Relaxed point defects in Sr2MnNbO6 (I4/m)

Each is one defect in a periodic cell, named by the atoms that it adds and removes. Nearby atoms may have rearranged, and its site needn't be the most stable one. Unless it was free, the lattice is the bulk crystal's, which may come from another functional.

One Mn vacancy (Mn7Nb8O48Sr16, net moment 5 μB), relaxed in r2SCAN+U:
79
Lattice="0 -10.92 0 -5.46 5.46 8.3876 -21.8401 0 16.7752" pbc="T T T"
O -2.741 -2.726 2.205
O -4.278 -7.062 3.993
O -3.898 -4.252 4.107
O -3.816 1.17 4.075
Mn -2.729 -8.189 4.17
Mn -2.729 -2.729 4.17
O -4.252 -1.588 4.188
O -5.477 -5.57 5.953
O -5.409 0.134 6.132
Sr -5.484 -2.807 6.222
Sr -8.146 -0.027 6.324
Sr -5.479 2.808 6.425
O -8.152 -8.136 6.464
O -7.156 -4.291 8.219
O -6.598 -1.556 8.19
O -9.837 -3.873 8.332
Nb -8.166 -2.773 8.334
O -9.408 -1.135 8.315
O -9.784 -9.41 8.442
Mn -5.459 0.001 8.364
O -7.041 1.082 8.421
Nb -8.15 2.75 8.401
O -9.362 -6.6 8.461
O -6.638 3.765 8.564
O -8.087 -2.723 10.268
O -10.927 -0.035 10.349
Sr -10.944 -2.744 10.379
Sr -8.201 -0.012 10.443
Sr -8.034 5.442 10.359
Sr -10.902 -8.168 10.463
O -13.622 -8.152 10.588
O -10.989 -5.432 10.594
O -12.541 -1.178 12.395
Nb -10.935 -0.04 12.48
O -14.81 1.212 12.498
O -12.133 1.574 12.487
Mn -13.649 -8.189 12.558
O -15.164 -7.033 12.628
O -12.488 -6.671 12.618
Nb -16.363 -5.418 12.636
Nb -10.89 -5.42 12.555
O -12.092 -3.837 12.559
Mn -13.649 -2.729 12.558
O -15.205 -1.622 12.556
O -14.757 -4.281 12.72
O -16.308 -0.027 14.521
O -13.675 2.693 14.527
Sr -13.618 0.008 14.645
Sr -16.395 -8.211 14.653
Sr -19.096 -5.446 14.673
Sr -16.354 -2.715 14.736
O -16.37 -5.423 14.766
O -19.211 -2.735 14.848
O -20.659 -9.223 16.551
Nb -19.147 -8.208 16.715
O -20.256 -6.54 16.694
O -17.935 1.141 16.655
O -17.514 3.951 16.674
Mn -16.379 -5.459 16.752
O -17.889 -4.324 16.801
Nb -19.132 -2.685 16.782
O -17.461 -1.585 16.784
Mn -16.379 0.001 16.752
O -20.7 -3.903 16.926
O -20.142 -1.168 16.897
Sr -21.819 -8.267 18.691
O -19.145 2.678 18.652
Sr -19.152 -5.431 18.792
Sr -21.813 -2.651 18.894
Sr -19.139 -0.006 18.858
O -21.888 -5.592 18.984
O -21.821 0.111 19.163
Nb -21.868 -5.498 20.948
O -23.046 -3.871 20.928
O -23.482 -6.628 21.041
O -23.4 -1.207 21.009
O -23.019 1.603 21.121
O -24.557 -2.732 22.91
Sr -24.724 -5.441 23.144
